Relaxed structures: Cmcm NaAlF4(010) on Fd-3m Si(100)

3 cells of NaAlF4(010) on 4 of Si(100), with [001] along [001]; the film is strained by +4.2% and +0.4% in the plane and −1.4% along its normal. The learned potential PET-MAD placed the film on the substrate, for up to three pairs of terminations. DFT then relaxed up to 6 Å on each side of the interface, with the rest of the substrate held and the rest of the film rigid, and the same atoms of each slab alone.

The interface (18 Al, 72 F, 8 H, 18 Na and 68 Si atoms), relaxed in r2SCAN+rVV10:
184
Lattice="3.8403 3.8403 0 -7.6806 7.6806 0 0 0 60.48" pbc="T T F"
H -1.918 5.5 7.698
H 1.923 5.5 7.698
H -5.758 9.34 7.698
H -1.918 9.34 7.698
H -1.926 3.691 8.848
H 1.915 3.691 8.848
H -5.766 7.531 8.848
H -1.926 7.531 8.848
Si -1.92 2.223 9.072
Si 1.92 2.223 9.072
Si -5.761 6.063 9.072
Si -1.92 6.063 9.072
Si -0.001 1.896 10.363
Si -3.842 5.736 10.363
Si -0.001 5.736 10.363
Si -3.842 9.576 10.363
Si 0 3.818 11.719
Si -3.84 7.658 11.719
Si 0 7.658 11.719
Si -3.84 11.498 11.719
Si -1.921 3.842 13.075
Si 1.92 3.842 13.075
Si -5.761 7.683 13.075
Si -1.921 7.683 13.075
Si -1.92 1.92 14.43
Si 1.92 1.92 14.43
Si -5.76 5.76 14.43
Si -1.92 5.76 14.43
Si 0 1.92 15.788
Si -3.84 5.76 15.788
Si 0 5.76 15.788
Si -3.84 9.601 15.788
Si 0 0 17.145
Si -3.84 3.84 17.145
Si 0 3.84 17.145
Si -3.84 7.681 17.145
Si -1.92 3.84 18.503
Si 1.92 3.84 18.503
Si -5.76 7.681 18.503
Si -1.92 7.681 18.503
Si -1.92 1.92 19.861
Si 1.92 1.92 19.861
Si -5.76 5.76 19.861
Si -1.92 5.76 19.861
Si 0 1.92 21.219
Si -3.84 5.76 21.219
Si 0 5.76 21.219
Si -3.84 9.601 21.219
Si 0 0 22.576
Si -3.84 3.84 22.576
Si 0 3.84 22.576
Si -3.84 7.681 22.576
Si -1.92 3.84 23.934
Si 1.92 3.84 23.934
Si -5.76 7.681 23.934
Si -1.92 7.681 23.934
Si -1.92 1.92 25.292
Si 1.92 1.92 25.292
Si -5.76 5.76 25.292
Si -1.92 5.76 25.292
Si 0 5.762 26.589
Si -3.84 9.605 26.584
Si -0.003 1.925 26.716
Si -3.84 5.76 26.718
Si -0.005 3.931 28.027
Si 0.009 7.593 28.029
Si -3.835 7.779 28.017
Si -3.848 11.434 28.016
Si -1.918 3.84 29.412
Si 1.941 3.927 29.414
Si -1.941 7.602 29.412
Si -5.763 7.693 29.399
Si -4.797 5.726 30.233
Si 0.957 1.975 30.254
Si -1.291 1.968 30.684
Si -2.555 5.716 30.669
F 1.547 2.28 33.231
Na -1.283 7.157 33.237
F -0.248 0.413 33.343
F -2.87 3.086 33.32
Na 1.298 4.616 33.333
F -0.953 4.861 33.308
F -5.386 5.652 33.263
F -3.571 7.496 33.296
Na -3.84 9.715 33.344
Al 0.652 1.403 34.488
Al -1.907 3.977 34.489
Al -4.46 6.546 34.486
F -0.643 2.664 34.583
F -3.165 5.289 34.592
F -5.731 7.83 34.638
F 1.63 2.423 35.721
F -5.424 5.569 35.748
F -0.281 0.485 35.802
F -2.859 3.035 35.782
F -0.936 4.927 35.772
F -3.501 7.498 35.774
F 1.299 4.628 36.927
F -1.267 7.181 36.924
F -3.829 9.742 36.914
Al 2.576 3.348 37.011
Al 0.014 5.904 37.011
Al -2.545 8.462 37.01
F -0.375 0.396 38.266
F 1.68 2.453 38.265
F -2.935 2.957 38.266
F -0.88 5.013 38.265
F -5.495 5.517 38.266
F -3.44 7.573 38.265
Na -0.626 2.705 38.589
Na -3.186 5.265 38.589
Na -5.746 7.825 38.589
Na 2.573 3.344 40.232
Na 0.013 5.905 40.232
Na -2.547 8.465 40.232
F -1.52 1.812 40.554
F 0.266 3.595 40.555
F -4.08 4.372 40.554
F -2.294 6.156 40.555
F -6.641 6.932 40.554
F -4.854 8.716 40.555
Al -0.627 2.703 41.811
Al -3.187 5.263 41.811
Al -5.747 7.824 41.811
F 0.652 1.422 41.896
F -1.908 3.982 41.896
F -4.468 6.542 41.896
F -1.584 1.742 43.052
F 0.332 3.665 43.051
F -4.145 4.303 43.052
F -2.228 6.226 43.051
F -6.705 6.863 43.052
F -4.788 8.786 43.051
F 2.573 3.345 44.207
F 0.012 5.905 44.207
F -2.548 8.465 44.207
Al 1.293 4.625 44.292
Al -1.267 7.185 44.292
Al -3.828 9.745 44.292
F -1.655 1.677 45.55
F 0.4 3.733 45.549
F -4.215 4.237 45.55
F -2.16 6.293 45.549
F -6.775 6.797 45.55
F -4.72 8.853 45.549
Na 0.655 1.425 45.873
Na -1.906 3.985 45.873
Na -4.466 6.545 45.873
Na 1.293 4.625 47.515
Na -1.267 7.185 47.515
Na -3.827 9.745 47.515
F -0.24 0.532 47.838
F 1.546 2.315 47.838
F -2.8 3.092 47.838
F -1.014 4.875 47.838
F -5.36 5.652 47.838
F -3.574 7.436 47.838
Al 0.653 1.423 49.094
Al -1.907 3.983 49.094
Al -4.467 6.544 49.094
F -0.628 2.703 49.182
F -3.188 5.263 49.182
F -5.748 7.823 49.182
F -0.31 0.463 50.338
F 1.612 2.381 50.342
F -2.87 3.023 50.338
F -0.948 4.942 50.342
F -5.43 5.584 50.338
F -3.508 7.502 50.342
F 1.29 4.622 51.506
F -1.27 7.182 51.506
F -3.83 9.742 51.506
Al 2.574 3.345 51.626
Al 0.013 5.905 51.626
Al -2.547 8.466 51.626
F -0.345 0.427 52.814
F 1.654 2.427 52.818
Na -0.625 2.709 52.78
F -2.905 2.987 52.814
F -0.906 4.987 52.818
Na -3.186 5.269 52.78
F -5.465 5.547 52.814
F -3.466 7.548 52.818
Na -5.746 7.829 52.78

The strained slab of Cmcm NaAlF4(010) alone (18 Al, 72 F and 18 Na atoms), relaxed in r2SCAN+rVV10:
108
Lattice="3.8403 3.8403 0 -7.6806 7.6806 0 0 0 33.6" pbc="T T F"
F -0.266 0.525 7.034
F 1.575 2.364 7.036
F -2.826 3.085 7.034
F -0.985 4.925 7.037
F -5.386 5.645 7.034
F -3.545 7.485 7.036
Na 1.295 4.647 7.072
Na -1.265 7.207 7.072
Na -3.825 9.767 7.072
Al 0.654 1.443 8.226
Al -1.906 4.003 8.226
Al -4.466 6.563 8.226
F -0.628 2.721 8.345
F -3.189 5.281 8.345
F -5.749 7.842 8.345
F -0.308 0.481 9.51
F 1.612 2.401 9.513
F -2.868 3.041 9.51
F -0.948 4.962 9.512
F -5.428 5.601 9.511
F -3.509 7.522 9.513
F 1.291 4.64 10.67
F -1.269 7.201 10.671
F -3.829 9.761 10.671
Al 2.573 3.362 10.758
Al 0.013 5.922 10.758
Al -2.547 8.482 10.758
F -0.375 0.413 12.014
F 1.68 2.47 12.013
F -2.935 2.973 12.014
F -0.88 5.03 12.013
F -5.495 5.534 12.014
F -3.44 7.59 12.013
Na -0.625 2.722 12.337
Na -3.186 5.282 12.337
Na -5.746 7.842 12.337
Na 2.573 3.361 13.98
Na 0.013 5.921 13.98
Na -2.547 8.482 13.98
F -1.52 1.829 14.302
F 0.266 3.612 14.303
F -4.08 4.389 14.302
F -2.294 6.172 14.303
F -6.64 6.949 14.302
F -4.854 8.732 14.303
F 0.652 1.439 15.644
Al -0.627 2.72 15.559
F -1.908 3.999 15.644
Al -3.187 5.28 15.559
F -4.468 6.559 15.644
Al -5.747 7.84 15.559
F -1.584 1.759 16.8
F 0.333 3.682 16.799
F -4.144 4.319 16.8
F -2.228 6.242 16.799
F -6.705 6.88 16.8
F -4.788 8.803 16.799
F 2.573 3.361 17.956
Al 1.293 4.642 18.04
F 0.013 5.922 17.956
Al -1.267 7.202 18.04
F -2.548 8.482 17.956
Al -3.827 9.762 18.04
F -1.655 1.693 19.298
F 0.4 3.75 19.297
F -4.215 4.253 19.298
F -2.16 6.31 19.297
F -6.775 6.814 19.298
F -4.72 8.87 19.297
Na 0.655 1.442 19.621
Na -1.906 4.002 19.621
Na -4.466 6.562 19.621
Na 1.293 4.641 21.263
Na -1.267 7.202 21.263
Na -3.827 9.762 21.263
F -0.24 0.549 21.586
F 1.547 2.332 21.586
F -2.8 3.109 21.586
F -1.014 4.892 21.586
F -5.36 5.669 21.586
F -3.574 7.452 21.586
Al 0.653 1.44 22.842
Al -1.907 4 22.842
Al -4.467 6.56 22.842
F -0.628 2.72 22.93
F -3.188 5.28 22.93
F -5.748 7.84 22.93
F -0.31 0.48 24.086
F 1.612 2.398 24.09
F -2.87 3.04 24.086
F -0.948 4.958 24.09
F -5.43 5.6 24.086
F -3.508 7.519 24.09
F 1.29 4.639 25.254
F -1.27 7.199 25.254
F -3.83 9.759 25.254
Al 2.574 3.362 25.374
Al 0.013 5.922 25.374
Al -2.547 8.482 25.374
Na -0.625 2.726 26.528
Na -3.185 5.286 26.528
Na -5.746 7.846 26.528
F -0.345 0.444 26.562
F 1.654 2.444 26.566
F -2.905 3.004 26.562
F -0.906 5.004 26.566
F -5.465 5.564 26.562
F -3.466 7.564 26.566
